Relaxed point defects in NiMgCdO4 (Imma)

Each is one defect in a periodic cell, named by the atoms that it adds and removes. Nearby atoms may have rearranged, and its site needn't be the most stable one. Unless it was free, the lattice is the bulk crystal's, which may come from another functional.

One interstitial Ni atom (Cd12Mg12Ni13O48, charge +4), loosely relaxed in r2SCAN:
85
Lattice="9.0019 -2.9563 -4.367 9.0019 2.9563 4.367 0 -5.9127 8.734" pbc="T T T"
O 9.026 -3.173 -2.494
Cd 9.004 -1.549 -1.177
O 10.782 -4.401 -0.238
Ni 12.025 -2.966 -0.131
Ni 6.044 -2.95 -0.062
O 7.268 -4.448 -0.021
O 4.806 -1.491 0.018
O 10.825 -1.513 0.039
O 13.242 -1.485 -0.004
Ni 6.002 -0.004 -0.002
O 7.242 -1.477 0.082
Cd 9.208 -4.449 1.121
O 12.129 -2.905 1.777
O 5.974 -2.832 1.841
O 12.047 -0.18 1.831
O 6.081 -0.155 1.861
Mg 10.608 -1.53 2.142
Mg 1.54 -1.415 2.08
Mg 4.576 -1.383 2.066
Mg 13.551 -1.445 2.127
Mg 7.547 -1.463 2.237
Mg 16.535 -1.429 2.212
O 2.748 -3.022 2.364
O 3.036 -0.175 2.382
O 15.117 -2.842 2.481
O 15.064 -0.152 2.457
O 8.879 -5.978 2.59
O 9.058 -2.867 2.619
O 9.122 -0.239 2.573
Cd 6.941 -4.435 2.856
Cd 12.025 1.504 3.088
Cd 11.789 -4.435 3.244
Cd 6.092 1.455 3.202
O 4.138 -1.584 4.047
Ni 2.897 -2.994 4.234
O 13.834 -1.471 4.185
O 10.183 -7.372 4.33
O 4.121 -4.434 4.288
O 7.767 -7.397 4.371
O 13.739 -4.429 4.378
Ni 15.002 -2.958 4.361
O 7.89 -1.49 4.441
Ni 9.115 -0.038 4.399
O 10.267 1.496 4.405
Ni 9.005 2.94 4.385
Ni 8.988 -5.917 4.497
Ni 9.108 -2.935 4.491
O 7.864 1.384 4.486
O 10.229 -4.481 4.606
O 10.379 -1.507 4.592
O 7.87 -4.343 4.695
Cd 5.912 -7.375 5.523
Cd 12.008 -7.334 5.545
Cd 5.056 -1.486 5.872
O 2.943 -3.06 6.11
O 2.879 -5.685 6.152
O 14.896 -3.082 6.244
O 14.939 -5.766 6.27
Cd 13.314 -1.467 6.264
O 9.261 -0.043 6.295
O 8.967 -5.748 6.352
O 9.271 -2.895 6.361
Mg 4.456 -4.461 6.49
Mg 13.466 -4.488 6.517
Mg 16.456 -4.478 6.606
Mg 1.396 -4.397 6.598
Ni 10.509 -1.481 6.55
Mg 7.426 -4.544 6.672
Mg 10.466 -4.512 6.652
O 11.756 -2.932 6.792
Cd 7.694 -1.498 6.832
O 5.919 -5.767 6.87
O 11.979 -5.711 6.859
O 6.032 -3.091 6.886
O 10.623 -1.461 8.5
O 4.761 -4.446 8.646
O 13.137 -4.351 8.612
Ni 12.002 -5.912 8.714
O 10.744 -4.463 8.692
O 7.199 -4.43 8.717
Ni 11.891 -2.924 8.69
Ni 5.959 -2.973 8.788
O 7.167 -1.491 8.912
Cd 8.986 -4.472 10.007
O 8.957 -2.791 11.268

One interstitial Ni atom (Cd12Mg12Ni13O48, charge +3, atomic moments summing to 1 μB), loosely relaxed in r2SCAN:
85
Lattice="9.0019 -2.9563 -4.367 9.0019 2.9563 4.367 0 -5.9127 8.734" pbc="T T T"
O 9.034 -3.17 -2.496
Cd 9.008 -1.547 -1.178
O 10.783 -4.411 -0.219
Ni 6.039 -2.955 -0.07
Ni 12.014 -2.967 -0.129
O 7.262 -4.453 -0.032
O 4.804 -1.495 0.009
O 13.234 -1.488 -0.013
Ni 0.006 -0.013 0.012
Ni 6.003 -0.006 -0.002
O 7.237 -1.482 0.075
O 10.816 -1.511 0.05
Cd 9.198 -4.466 1.108
O 12.123 -2.9 1.775
O 5.95 -2.837 1.829
O 12.042 -0.191 1.833
O 6.054 -0.161 1.857
Mg 13.547 -1.453 2.118
Mg 1.53 -1.442 2.083
Mg 4.551 -1.391 2.065
Mg 7.523 -1.466 2.216
Mg 10.581 -1.527 2.18
Mg 16.55 -1.446 2.187
O 2.743 -3.028 2.417
O 3.015 -0.178 2.378
O 15.07 -0.165 2.449
O 15.116 -2.849 2.482
O 9.07 -0.23 2.517
O 8.883 -5.98 2.589
O 8.996 -2.882 2.57
Cd 6.929 -4.426 2.856
Cd 12.014 1.479 3.101
Cd 6.093 1.45 3.198
Cd 11.807 -4.414 3.255
O 4.145 -1.565 4.041
O 13.832 -1.478 4.178
O 10.193 -7.369 4.313
O 4.142 -4.432 4.323
Ni 2.909 -3.001 4.284
O 7.771 -7.394 4.376
O 13.742 -4.427 4.395
Ni 15.003 -2.962 4.362
Ni 9.096 -2.923 4.446
O 7.863 -1.492 4.408
O 10.348 -1.511 4.387
Ni 9.104 -0.058 4.354
O 10.257 1.486 4.393
Ni 8.993 -5.916 4.493
O 7.855 1.398 4.477
O 10.224 -4.47 4.583
O 7.861 -4.36 4.691
Cd 5.911 -7.374 5.532
Cd 11.998 -7.333 5.542
Cd 5.074 -1.499 5.873
O 2.934 -5.694 6.213
O 14.893 -3.075 6.245
O 3.009 -3.043 6.16
O 9.242 -0.042 6.249
O 14.938 -5.759 6.28
O 9.264 -2.895 6.313
Cd 13.287 -1.471 6.258
O 8.99 -5.744 6.353
Mg 4.481 -4.458 6.515
Mg 13.458 -4.478 6.543
Ni 10.505 -1.483 6.549
Mg 10.476 -4.482 6.647
Mg 16.461 -4.471 6.612
Mg 1.424 -4.397 6.55
Mg 7.454 -4.533 6.667
O 11.765 -2.925 6.848
Cd 7.72 -1.497 6.84
O 5.951 -5.762 6.873
O 11.973 -5.711 6.86
O 6.054 -3.087 6.9
O 13.152 -4.364 8.62
Ni 12 -5.911 8.718
O 10.75 -4.454 8.704
O 4.769 -4.442 8.656
O 7.2 -4.429 8.723
Ni 11.903 -2.909 8.742
O 10.658 -1.456 8.71
Ni 5.965 -2.968 8.798
O 7.174 -1.489 8.92
Cd 8.993 -4.448 9.996
O 8.964 -2.777 11.263

O in place of one Mg atom (Cd12Mg11Ni12O49, charge +1, atomic moments summing to 0.9 μB), loosely relaxed in r2SCAN:
84
Lattice="9.0019 -2.9563 -4.367 9.0019 2.9563 4.367 0 -5.9127 8.734" pbc="T T T"
O 8.996 -3.104 -2.524
Cd 8.966 -1.484 -1.188
O 10.886 -1.481 -0.183
O 7.241 -4.41 -0.067
O 10.789 -4.405 -0.071
Ni 12.036 -2.936 -0.086
Ni 6 -2.961 -0.001
O 13.269 -1.48 -0.018
Ni 5.987 -0.013 0.013
O 4.761 -1.505 0.063
O 7.221 -1.488 0.112
Cd 9.028 -4.398 1.178
O 12.092 -2.781 1.734
O 12.064 -0.188 1.731
O 5.974 -2.845 1.876
O 5.972 -0.17 1.881
Mg 13.524 -1.467 2.148
Mg 1.492 -1.466 2.19
Mg 4.473 -1.514 2.168
Mg 7.341 -1.502 2.234
O 9.828 -1.489 2.216
Mg 16.48 -1.434 2.176
O 3.018 -0.194 2.442
O 9.019 -6.039 2.48
O 2.963 -2.811 2.517
O 15.011 -2.771 2.488
O 14.994 -0.131 2.503
O 9.022 -2.661 2.587
O 9.016 -0.32 2.581
Cd 11.949 -4.359 3.142
Cd 11.974 1.39 3.145
Cd 6.035 1.52 3.116
Cd 5.965 -4.484 3.201
O 7.799 -7.393 4.269
O 10.219 -7.395 4.279
Ni 15.017 -2.954 4.344
O 4.229 -1.51 4.275
O 13.793 -1.477 4.268
Ni 9.008 2.942 4.349
Ni 9.006 -5.908 4.356
O 7.786 -4.432 4.413
O 13.786 -4.418 4.382
Ni 2.992 -2.956 4.378
O 7.736 -1.488 4.395
O 7.793 1.464 4.405
O 4.199 -4.442 4.457
O 10.222 -4.401 4.46
Ni 8.991 -2.932 4.511
Ni 8.991 -0.039 4.504
O 10.223 1.433 4.452
O 10.126 -1.485 4.67
Cd 6.019 -7.38 5.541
Cd 11.978 -7.395 5.563
Cd 5.916 -1.498 5.631
Cd 12.097 -1.483 5.581
O 9.002 -5.771 6.218
O 15.017 -5.715 6.21
O 15.02 -3.11 6.205
O 2.993 -5.794 6.251
O 8.956 -3.18 6.318
O 3.005 -3.094 6.254
O 8.95 0.211 6.31
Mg 13.52 -4.409 6.522
Mg 16.524 -4.424 6.516
Mg 4.483 -4.455 6.58
Mg 7.477 -4.486 6.564
Mg 10.511 -4.457 6.555
Mg 1.51 -4.441 6.555
O 12.049 -5.724 6.804
O 5.988 -5.778 6.889
O 6.002 -3.163 6.873
O 11.994 -3.117 6.878
Cd 9.049 -1.48 7.539
Ni 12.042 -5.942 8.645
O 10.799 -4.474 8.649
O 13.246 -4.416 8.648
O 7.227 -4.468 8.706
O 4.784 -4.443 8.689
Ni 6.005 -2.959 8.725
Ni 12.004 -2.971 8.743
O 7.227 -1.476 8.763
O 10.779 -1.488 8.833
Cd 9.058 -4.485 9.917
O 9.008 -2.834 11.209

O in place of one Cd atom (Cd11Mg12Ni12O49, charge -2), loosely relaxed in r2SCAN:
84
Lattice="9.0019 -2.9563 -4.367 9.0019 2.9563 4.367 0 -5.9127 8.734" pbc="T T T"
O 9.014 -3 -2.591
O 8.288 -1.502 -0.646
O 7.198 -4.443 -0.074
O 10.796 -4.416 -0.086
Ni 5.949 -2.983 0.012
Ni 12.038 -2.945 -0.003
O 10.858 -1.481 0.001
Ni 12.045 -0.015 0.024
O 4.752 -1.485 0.099
O 7.235 -1.487 0.148
O 13.264 -1.484 0.095
Cd 9.002 -4.388 1.142
O 6.022 -2.799 1.884
O 11.997 -2.8 1.865
O 6.036 -0.188 1.893
O 11.986 -0.182 1.889
Mg 10.487 -1.487 2.14
Mg 4.515 -1.487 2.185
Mg 13.492 -1.486 2.196
Mg 1.49 -1.379 2.187
Mg 16.533 -1.379 2.194
Mg 7.504 -1.492 2.315
O 8.997 -6.049 2.405
O 2.986 -2.771 2.474
O 9.001 -2.806 2.534
O 15.029 -2.768 2.476
O 3.072 -0.155 2.502
O 8.998 -0.176 2.518
O 14.952 -0.152 2.523
Cd 5.99 1.493 3.136
Cd 12.03 1.488 3.145
Cd 6.025 -4.458 3.167
Cd 11.966 -4.449 3.157
O 7.774 -7.386 4.2
O 10.215 -7.384 4.188
Ni 8.999 -5.912 4.333
Ni 3.001 -2.954 4.339
Ni 14.996 -2.967 4.343
O 13.73 -1.552 4.293
O 4.254 -1.521 4.289
O 10.222 -1.486 4.334
O 4.228 -4.433 4.416
O 13.761 -4.43 4.412
Ni 9.006 -2.973 4.405
O 7.787 -1.485 4.375
Ni 9.008 0.01 4.386
O 7.781 1.484 4.425
O 10.226 1.485 4.415
O 7.776 -4.442 4.463
O 10.226 -4.445 4.46
Cd 6.191 -7.379 5.617
Cd 11.751 -7.373 5.644
Cd 5.969 -1.495 5.61
Cd 11.997 -1.5 5.605
O 9.006 -5.875 6.169
O 2.983 -5.735 6.227
O 15.011 -5.73 6.225
O 2.998 -3.116 6.204
O 14.995 -3.12 6.209
O 9.009 -3.171 6.274
O 9.014 0.218 6.25
Mg 1.467 -4.426 6.478
Mg 16.527 -4.425 6.483
Mg 7.522 -4.533 6.591
Mg 10.486 -4.538 6.595
Mg 4.472 -4.432 6.573
Mg 13.522 -4.431 6.57
O 5.932 -5.756 6.912
O 12.079 -5.75 6.901
O 6.004 -3.159 6.865
O 11.993 -3.159 6.872
Cd 8.991 -1.466 7.494
O 10.815 -4.456 8.689
O 4.687 -4.367 8.72
O 7.175 -4.431 8.687
O 13.287 -4.396 8.722
Ni 5.969 -2.954 8.729
Ni 12.019 -2.966 8.733
Ni 5.933 -5.886 8.764
O 7.22 -1.481 8.761
O 10.778 -1.478 8.755
Cd 8.995 -4.484 9.896
O 8.995 -2.799 11.123
Ni 9.002 -2.956 13.046

O in place of one Cd atom (Cd11Mg12Ni12O49, charge -1, atomic moments summing to 0.8 μB), loosely relaxed in r2SCAN:
84
Lattice="9.0019 -2.9563 -4.367 9.0019 2.9563 4.367 0 -5.9127 8.734" pbc="T T T"
O 9.001 -3.005 -2.591
O 8.374 -1.493 -0.692
O 7.22 -4.484 -0.08
O 10.79 -4.416 -0.087
Ni 5.966 -3.013 -0.002
Ni 12.023 -2.942 -0.005
O 10.847 -1.48 0.019
Ni 12.029 -0.017 0.029
O 4.777 -1.484 0.093
O 7.299 -1.486 0.058
O 13.25 -1.484 0.096
Cd 9.002 -4.389 1.161
O 6.052 -2.796 1.865
O 11.989 -2.805 1.862
O 6.062 -0.185 1.873
O 11.985 -0.178 1.894
Mg 4.532 -1.484 2.168
Mg 10.496 -1.487 2.167
Mg 13.484 -1.494 2.2
Mg 1.537 -1.4 2.197
Mg 16.488 -1.424 2.202
Mg 7.511 -1.49 2.331
O 8.992 -6.053 2.449
O 3.002 -2.777 2.472
O 15.013 -2.787 2.478
O 3.071 -0.15 2.493
O 9.003 -0.174 2.538
O 14.967 -0.169 2.509
O 9.005 -2.806 2.552
Cd 5.973 1.486 3.133
Cd 6.004 -4.447 3.161
Cd 11.975 -4.448 3.164
Cd 12.056 1.487 3.164
O 7.758 -7.389 4.218
O 10.21 -7.386 4.206
Ni 8.987 -5.938 4.33
Ni 2.998 -2.953 4.339
Ni 14.992 -2.978 4.345
O 13.725 -1.573 4.285
O 4.241 -1.511 4.276
O 4.212 -4.438 4.416
O 13.76 -4.431 4.419
Ni 9.006 -2.987 4.419
O 7.798 -1.483 4.398
O 10.213 -1.485 4.364
Ni 9.009 0.027 4.399
O 7.775 1.502 4.424
O 10.222 1.515 4.419
O 7.771 -4.461 4.46
O 10.218 -4.475 4.466
Cd 6.08 -7.382 5.6
Cd 11.847 -7.371 5.601
Cd 5.946 -1.492 5.586
Cd 12.016 -1.505 5.599
O 8.991 -5.885 6.169
O 2.977 -5.74 6.233
O 15.011 -5.731 6.224
O 2.984 -3.111 6.201
O 14.996 -3.121 6.214
O 9.01 -3.213 6.287
O 9.02 0.263 6.264
Mg 1.479 -4.428 6.486
Mg 16.509 -4.425 6.486
Mg 7.48 -4.495 6.595
Mg 10.519 -4.523 6.61
Mg 4.465 -4.424 6.567
Mg 13.516 -4.434 6.566
O 12.064 -5.758 6.902
O 5.944 -5.741 6.893
O 11.992 -3.153 6.879
O 5.991 -3.139 6.86
Cd 8.99 -1.467 7.467
Ni 5.945 -5.855 8.747
O 10.796 -4.461 8.694
O 7.2 -4.391 8.676
O 13.261 -4.403 8.707
O 4.687 -4.335 8.694
Ni 12.002 -2.97 8.739
Ni 5.976 -2.939 8.725
O 7.23 -1.477 8.761
O 10.767 -1.478 8.757
Cd 8.989 -4.482 9.915
O 8.99 -2.798 11.172
Ni 8.991 -2.93 13.042

O in place of one Ni atom (Cd12Mg12Ni11O49, charge -2), loosely relaxed in r2SCAN:
84
Lattice="9.0019 -2.9563 -4.367 9.0019 2.9563 4.367 0 -5.9127 8.734" pbc="T T T"
O 8.966 -3.333 -2.516
Cd 8.98 -1.506 -1.285
O 10.839 -4.445 -0.088
O 7.165 -4.472 -0.04
Ni 6.001 -2.949 0.001
Ni 12.011 -2.948 -0.018
O 10.728 -1.503 0.043
Ni 6.034 0.006 0.039
O 4.82 -1.463 0.081
O 7.279 -1.502 0.083
O 13.207 -1.464 0.079
O 17.483 -0.365 0.466
Cd 9.025 -4.296 1.096
O 11.977 -2.788 1.849
O 6.036 -2.796 1.864
O 6.072 -0.16 1.917
O 11.972 -0.145 1.856
Mg 1.6 -1.658 2.201
Mg 7.526 -1.478 2.231
Mg 10.509 -1.473 2.199
Mg 4.556 -1.445 2.186
Mg 13.468 -1.437 2.17
Mg 16.448 -1.691 2.335
O 8.994 -5.893 2.427
O 9.006 -2.777 2.531
O 14.859 -2.815 2.478
O 2.992 -0.159 2.467
O 15.058 -0.185 2.48
O 3.18 -2.813 2.554
O 9.044 -0.15 2.6
Cd 6.077 -4.47 3.154
Cd 11.9 -4.433 3.153
Cd 5.904 1.508 3.153
Cd 12.012 1.499 3.193
O 10.258 -7.119 4.1
O 7.499 -6.9 4.053
Ni 8.961 -5.803 4.287
Ni 14.846 -2.955 4.34
O 10.259 -1.602 4.328
O 7.755 -1.494 4.333
O 4.304 -1.384 4.296
O 13.705 -1.391 4.269
Ni 8.989 -2.954 4.418
Ni 3.151 -2.948 4.377
O 4.328 -4.467 4.483
O 13.667 -4.472 4.453
O 10.226 -4.371 4.485
O 7.742 -4.328 4.491
Ni 9.112 -0.145 4.497
O 10.597 0.906 4.645
O 7.829 1.291 4.603
Cd 6.112 -7.404 5.542
Cd 11.786 -7.397 5.496
Cd 6.024 -1.547 5.62
Cd 11.992 -1.461 5.611
O 8.981 -5.77 6.197
O 3.09 -3.095 6.226
O 14.878 -3.084 6.166
O 2.96 -5.728 6.268
O 15.047 -5.7 6.276
O 8.989 -3.113 6.295
Mg 16.486 -4.275 6.442
O 9.015 -0.014 6.418
Mg 1.494 -4.306 6.474
Mg 4.492 -4.475 6.617
Mg 13.483 -4.453 6.578
Mg 7.498 -4.448 6.587
Mg 10.492 -4.443 6.57
O 6.004 -5.783 6.922
O 11.999 -5.779 6.87
O 5.971 -3.171 6.923
O 12.008 -3.133 6.898
Cd 9.014 -1.658 7.846
Ni 11.977 -5.905 8.735
O 13.223 -4.481 8.71
O 7.229 -4.434 8.74
O 10.777 -4.44 8.704
O 7.012 -1.407 8.698
O 10.988 -1.402 8.728
O 4.773 -4.487 8.767
Ni 5.953 -2.969 8.77
Ni 12.046 -2.961 8.757
O 8.99 -2.33 10.03
Cd 9.028 -4.363 10.191

O in place of one Ni atom (Cd12Mg12Ni11O49, charge -1, atomic moments summing to 0.9 μB), loosely relaxed in r2SCAN:
84
Lattice="9.0019 -2.9563 -4.367 9.0019 2.9563 4.367 0 -5.9127 8.734" pbc="T T T"
O 8.977 -3.332 -2.519
Cd 8.977 -1.509 -1.278
O 10.837 -4.447 -0.085
O 7.167 -4.47 -0.042
Ni 6.007 -2.947 -0.001
Ni 12.005 -2.946 -0.015
O 10.728 -1.5 0.043
Ni 6.03 0.005 0.042
O 4.82 -1.465 0.08
O 7.276 -1.496 0.083
O 13.204 -1.465 0.076
O 17.517 -0.369 0.455
Cd 9.022 -4.298 1.094
O 11.979 -2.787 1.846
O 6.037 -2.796 1.859
O 6.073 -0.16 1.917
O 11.972 -0.146 1.851
Mg 1.597 -1.661 2.205
Mg 7.524 -1.478 2.231
Mg 10.51 -1.478 2.199
Mg 4.56 -1.446 2.186
Mg 13.472 -1.437 2.168
Mg 16.453 -1.687 2.331
O 8.991 -5.905 2.427
O 9.003 -2.781 2.533
O 14.863 -2.81 2.479
O 2.992 -0.164 2.473
O 15.062 -0.184 2.476
O 3.181 -2.812 2.559
O 9.048 -0.158 2.603
Cd 6.061 -4.462 3.15
Cd 11.909 -4.427 3.155
Cd 5.907 1.508 3.153
Cd 12.014 1.497 3.19
O 10.295 -7.073 4.103
O 7.5 -6.901 4.064
Ni 8.958 -5.817 4.284
Ni 14.849 -2.949 4.338
O 10.253 -1.612 4.331
O 7.758 -1.494 4.334
O 4.298 -1.383 4.299
O 13.71 -1.388 4.268
Ni 8.985 -2.958 4.415
Ni 3.147 -2.946 4.378
O 4.32 -4.469 4.483
O 13.671 -4.468 4.451
O 10.214 -4.376 4.477
O 7.743 -4.34 4.483
Ni 9.117 -0.15 4.496
O 10.61 0.888 4.648
O 7.847 1.306 4.596
Cd 11.809 -7.406 5.52
Cd 6.088 -7.401 5.556
Cd 6.022 -1.547 5.624
Cd 11.993 -1.457 5.608
O 8.979 -5.777 6.187
O 3.094 -3.089 6.227
O 14.874 -3.078 6.166
O 2.962 -5.73 6.266
O 15.039 -5.699 6.278
O 8.983 -3.116 6.294
Mg 16.471 -4.276 6.429
O 9.016 -0.019 6.412
Mg 1.506 -4.304 6.461
Mg 4.494 -4.473 6.619
Mg 7.493 -4.451 6.59
Mg 10.484 -4.442 6.57
Mg 13.479 -4.45 6.575
O 6.002 -5.783 6.926
O 11.992 -5.776 6.872
O 5.972 -3.17 6.925
O 11.998 -3.132 6.897
Cd 9.011 -1.651 7.845
Ni 11.975 -5.907 8.736
O 13.216 -4.476 8.707
O 7.226 -4.434 8.741
O 10.773 -4.441 8.707
O 7.016 -1.405 8.699
O 10.98 -1.399 8.731
O 4.772 -4.483 8.767
Ni 5.955 -2.966 8.771
Ni 12.037 -2.961 8.757
O 8.989 -2.332 10.052
Cd 9.018 -4.373 10.184

Mg in place of one O atom (Cd12Mg13Ni12O47, charge +2), loosely relaxed in r2SCAN:
84
Lattice="9.0019 -2.9563 -4.367 9.0019 2.9563 4.367 0 -5.9127 8.734" pbc="T T T"
Ni 9.05 -2.944 -4.277
O 9.17 -2.98 -2.388
Cd 7.74 -1.48 -1.892
O 10.776 -4.472 -0.003
O 7.204 -4.422 -0.005
Ni 12.008 -2.968 0.021
O 13.124 -1.472 -0.011
Ni 6.014 -0.002 0.031
Ni 5.971 -2.965 0.068
O 4.75 -1.469 0.055
O 7.192 -1.494 0.197
Cd 9.012 -4.439 1.255
O 11.896 -2.703 1.837
O 11.947 -0.105 1.799
O 5.929 -2.805 1.916
O 5.922 -0.139 1.91
Mg 13.488 -1.49 2.123
Mg 4.435 -1.506 2.216
Mg 1.485 -1.517 2.314
Mg 7.461 -1.521 2.256
Mg 16.51 -1.512 2.299
Mg 10.461 -1.422 2.373
O 9.026 -6.129 2.518
O 2.967 -2.779 2.53
O 8.988 -2.761 2.531
O 14.982 -2.773 2.488
O 15.045 -0.114 2.536
O 2.853 -0.035 2.507
O 8.912 -0.075 2.586
Cd 7.001 1.499 2.783
Cd 11.996 -4.403 3.097
Cd 6.047 -4.481 3.195
Cd 11.83 1.49 3.271
O 10.298 -7.427 4.347
O 4.236 -1.537 4.297
O 13.77 -1.475 4.261
O 7.825 -7.401 4.41
Ni 9.057 -5.942 4.358
O 4.24 -4.425 4.406
O 10.238 -4.423 4.4
O 13.807 -4.447 4.353
Ni 3.005 -2.975 4.389
Ni 9.003 -2.963 4.396
Ni 15.002 -2.954 4.351
O 7.781 -1.478 4.372
O 10.199 -1.453 4.383
O 7.824 -4.48 4.461
Ni 8.989 0.001 4.509
O 10.214 1.45 4.588
O 7.833 1.517 4.672
Cd 5.976 -1.478 5.586
Cd 12.054 -1.398 5.551
O 3.113 -5.848 6.174
O 14.956 -5.768 6.208
O 3.034 -3.151 6.249
O 9.022 -3.146 6.243
O 14.998 -3.117 6.201
Mg 10.568 -7.391 6.328
O 9.161 -5.872 6.264
Mg 13.478 -4.375 6.422
O 8.996 0.157 6.356
Mg 4.543 -4.412 6.536
Mg 10.528 -4.395 6.479
Mg 1.552 -4.474 6.586
Mg 7.581 -4.435 6.565
Mg 16.484 -4.402 6.589
O 11.854 -5.892 6.775
O 6.085 -3.151 6.847
O 11.983 -3.084 6.758
O 6.107 -5.8 6.893
Cd 9.035 -1.54 7.579
O 13.258 -4.313 8.406
O 10.833 -4.382 8.521
O 4.834 -4.437 8.606
Ni 12.031 -2.922 8.62
Ni 12 -5.904 8.652
O 7.281 -4.451 8.75
Ni 6.043 -2.956 8.686
O 7.233 -1.47 8.808
O 10.788 -1.504 8.844
Cd 9.283 -4.453 9.856
Cd 14.086 -4.445 10.256
Cd 4.332 -4.433 10.737
O 8.954 -2.882 11.306

Mg in place of one O atom (Cd12Mg13Ni12O47, charge +4), loosely relaxed in r2SCAN:
84
Lattice="9.0019 -2.9563 -4.367 9.0019 2.9563 4.367 0 -5.9127 8.734" pbc="T T T"
O 8.985 -3.165 -2.491
Cd 9.011 -1.51 -1.217
O 7.203 -4.379 -0.247
Ni 5.99 -2.937 -0.055
O 10.726 -4.521 0.026
Ni 11.975 -3.005 -0.045
O 13.236 -1.561 0.034
O 7.216 -1.49 0.044
O 10.807 -1.5 0.027
Ni 12.072 -0.058 -0.018
Ni 0.036 0.002 0.026
O 4.786 -1.472 0.068
Cd 8.686 -4.537 1.141
O 6.009 -2.834 1.821
O 5.961 -0.157 1.843
O 12.023 -0.196 1.836
O 12.018 -2.849 1.855
Mg 13.512 -1.463 2.132
Mg 10.53 -1.438 2.116
Mg 16.436 -1.383 2.075
Mg 1.453 -1.499 2.191
Mg 4.485 -1.535 2.185
Mg 7.446 -1.455 2.151
O 15.032 -2.844 2.367
O 2.847 -2.918 2.536
O 9.049 -2.846 2.463
O 2.956 -0.244 2.484
O 9.005 -0.189 2.472
O 14.948 -0.13 2.451
O 9.195 -5.984 2.613
Cd 10.974 -4.472 2.769
Cd 5.987 1.518 3.101
Cd 6.011 -4.429 3.191
Cd 12.005 1.391 3.195
O 13.816 -1.513 4.221
O 7.859 -7.343 4.334
Ni 8.965 -2.917 4.27
Ni 15.091 -2.935 4.29
O 4.173 -1.551 4.27
O 7.737 -1.513 4.26
O 10.183 -1.507 4.325
Ni 8.98 -0.019 4.301
O 10.261 -7.366 4.447
O 13.937 -4.425 4.354
Ni 3.006 -3.028 4.389
O 7.799 1.49 4.361
Ni 9.034 -5.873 4.502
O 4.268 -4.476 4.45
O 7.801 -4.366 4.523
O 10.207 1.416 4.459
O 10.16 -4.266 4.696
Cd 6.014 -7.38 5.52
Cd 12.134 -1.544 5.504
Cd 12.189 -7.483 5.551
O 15.168 -3.069 6.147
O 15.166 -5.704 6.164
Mg 7.21 -1.293 6.152
O 8.784 -0.015 6.19
O 3.122 -5.832 6.284
O 3.115 -3.146 6.292
O 9.05 -5.643 6.363
Mg 4.582 -4.513 6.539
Mg 13.609 -4.421 6.486
Mg 16.641 -4.409 6.541
Cd 4.608 -1.527 6.459
Mg 7.453 -4.571 6.599
Mg 10.718 -4.628 6.645
Mg 1.634 -4.525 6.704
O 6.324 -2.962 6.755
O 6.021 -5.786 6.868
O 12.195 -5.834 6.853
O 11.96 -3.123 6.897
Cd 9.56 -1.369 7.53
O 13.288 -4.469 8.615
O 4.911 -4.348 8.608
O 7.427 -1.412 8.625
Ni 6.033 -5.912 8.73
O 7.322 -4.455 8.652
O 10.855 -4.491 8.694
Ni 6.181 -2.917 8.696
Ni 12.08 -3.031 8.785
O 10.877 -1.601 9.011
Cd 9.061 -4.399 9.969
O 9.096 -2.765 11.279

Mg in place of one O atom (Cd12Mg13Ni12O47, charge +3, atomic moments summing to 0.9 μB), loosely relaxed in r2SCAN:
84
Lattice="9.0019 -2.9563 -4.367 9.0019 2.9563 4.367 0 -5.9127 8.734" pbc="T T T"
O 8.977 -3.133 -2.503
Cd 8.987 -1.553 -1.143
O 7.19 -4.409 -0.219
O 10.743 -4.477 -0.051
Ni 5.983 -2.953 -0.089
Ni 11.975 -2.989 -0.068
O 4.762 -1.488 0.043
O 13.233 -1.539 0.019
Ni 12.048 -0.054 -0.005
Ni 5.997 -0.018 0.009
O 7.189 -1.507 0.081
O 10.803 -1.497 0.055
Cd 8.818 -4.462 1.051
O 5.902 -2.904 1.828
O 12.05 -2.867 1.824
O 12.005 -0.194 1.846
O 5.971 -0.193 1.861
Mg 4.464 -1.476 2.148
Mg 13.511 -1.462 2.091
Mg 16.469 -1.405 2.091
Mg 1.428 -1.481 2.171
Mg 7.452 -1.519 2.216
Mg 10.505 -1.465 2.178
O 15.076 -2.868 2.375
O 9.033 -2.847 2.417
O 14.983 -0.136 2.425
O 2.859 -2.893 2.476
O 2.934 -0.212 2.452
O 8.963 -0.208 2.533
O 9.106 -5.932 2.612
Cd 11.033 -4.428 2.848
Cd 6.009 1.498 3.1
Cd 11.962 1.426 3.174
Cd 6.3 -4.422 3.298
O 13.818 -1.508 4.099
O 4.162 -1.531 4.195
O 7.814 -7.325 4.313
O 4.236 -4.467 4.348
O 13.861 -4.444 4.307
Ni 2.97 -2.998 4.339
Ni 15.045 -2.958 4.264
Ni 9.002 -8.847 4.375
O 10.229 -7.358 4.372
Ni 8.974 -2.9 4.372
O 7.722 -1.498 4.448
O 10.187 -1.47 4.403
Ni 8.953 -0.016 4.365
O 7.771 1.505 4.402
O 10.179 1.458 4.442
Ni 9.021 -5.875 4.521
O 7.828 -4.371 4.691
O 10.185 -4.329 4.747
Cd 12.103 -7.459 5.505
Cd 5.988 -7.371 5.501
Cd 13.015 -1.525 6.003
O 15.111 -5.696 6.182
O 3.075 -3.106 6.229
O 14.983 -3.032 6.167
O 3.038 -5.77 6.25
Cd 4.702 -1.533 6.296
O 8.876 0.019 6.281
O 9.021 -5.71 6.4
Mg 4.539 -4.493 6.532
Mg 13.557 -4.492 6.488
Mg 16.581 -4.369 6.508
Mg 7.396 -1.324 6.512
Mg 1.53 -4.461 6.587
Mg 10.665 -4.696 6.662
Mg 7.435 -4.611 6.671
Cd 10.25 -1.58 6.704
O 6.293 -2.997 6.799
O 12.158 -5.853 6.865
O 5.963 -5.797 6.879
O 11.867 -3.126 6.88
O 4.861 -4.375 8.617
O 13.236 -4.444 8.619
O 7.269 -4.469 8.697
O 10.81 -4.493 8.707
Ni 6.116 -2.918 8.71
O 7.332 -1.42 8.653
Ni 12.005 -2.997 8.776
O 10.773 -1.536 8.844
Cd 9.026 -4.431 10.008
O 9.027 -2.744 11.255
